Computed properties of LiCuRuBr6 (R3)

LiCuRuBr6 was built from Ag2RuBr6 (R-3; itself a constructed crystal) by replacing Ag by Li, then replacing 50% of the Li by Cu in an ordered pattern.

Method
VASP relaxed the cell in rev-vdW-DF2, with PBE PAW potentials (Li_sv, Cu, Br, Ru_pv), a 520 eV cutoff, Gaussian smearing of 0.02 eV. That geometry also served for r2SCAN+rVV10 (VASP). A copy was also relaxed with LDA (GPAW).

Computing times, on virtual CPUs of a shared Intel Xeon server
Method | k-points | One run
rev-vdW-DF2 (VASP) | 5×5×5 | not given
LDA (GPAW) | 5×5×5 | not given
r2SCAN+rVV10 (VASP) | 5×5×5 | not given
B3LYP (Quantum ESPRESSO) | 3×3×3 | 44 min on 16 CPUs
HSE06 (Quantum ESPRESSO) | 3×3×3 | 42 min on 16 CPUs
One run is the wall time to compute the 9-atom cell from scratch, at fixed geometry with those k-points, plus any analysis of its bands, orbitals and charges, which differs between methods.

The formation energy's elemental references include the Br2 molecule. The spins were started parallel, and another order may lie lower.

Structure
The crystal is trigonal (R3). Its primitive cell in POSCAR format:
LiCuRuBr6
1.0
3.2392 1.8701 5.9421
-3.2392 1.8701 5.9421
0 -3.7403 5.9421
Br Ru Cu Li
6 1 1 1
Direct
0.2428 0.6065 0.9105
0.765 0.3998 0.0755
0.6065 0.9105 0.2428
0.3998 0.0755 0.765
0.9105 0.2428 0.6065
0.0755 0.765 0.3998
0.9998 0.9998 0.9998
0.6676 0.6676 0.6676
0.3324 0.3324 0.3324

Properties
Method | Band gap (eV) | Formation energy (eV/atom) | Spin moment per atom (μB) | Volume per atom (Å³)
rev-vdW-DF2 | 0.08 | −0.816 | 0.22 | 24.00
r2SCAN+rVV10 | 0.10 | n/a | 0.22 | n/a
LDA | 0.00 | −0.874 | 0.21 | 22.16

The rev-vdW-DF2 gap is so narrow that the bands may be crossed or inverted. PBEsol+DMFT in the program w2dynamics has no result, as it moved more charge than its fixed density allows.

Stability
Its rev-vdW-DF2 energy of mixing from Li2RuBr6 and Cu2RuBr6 in the R-3 structure is −13 meV/atom.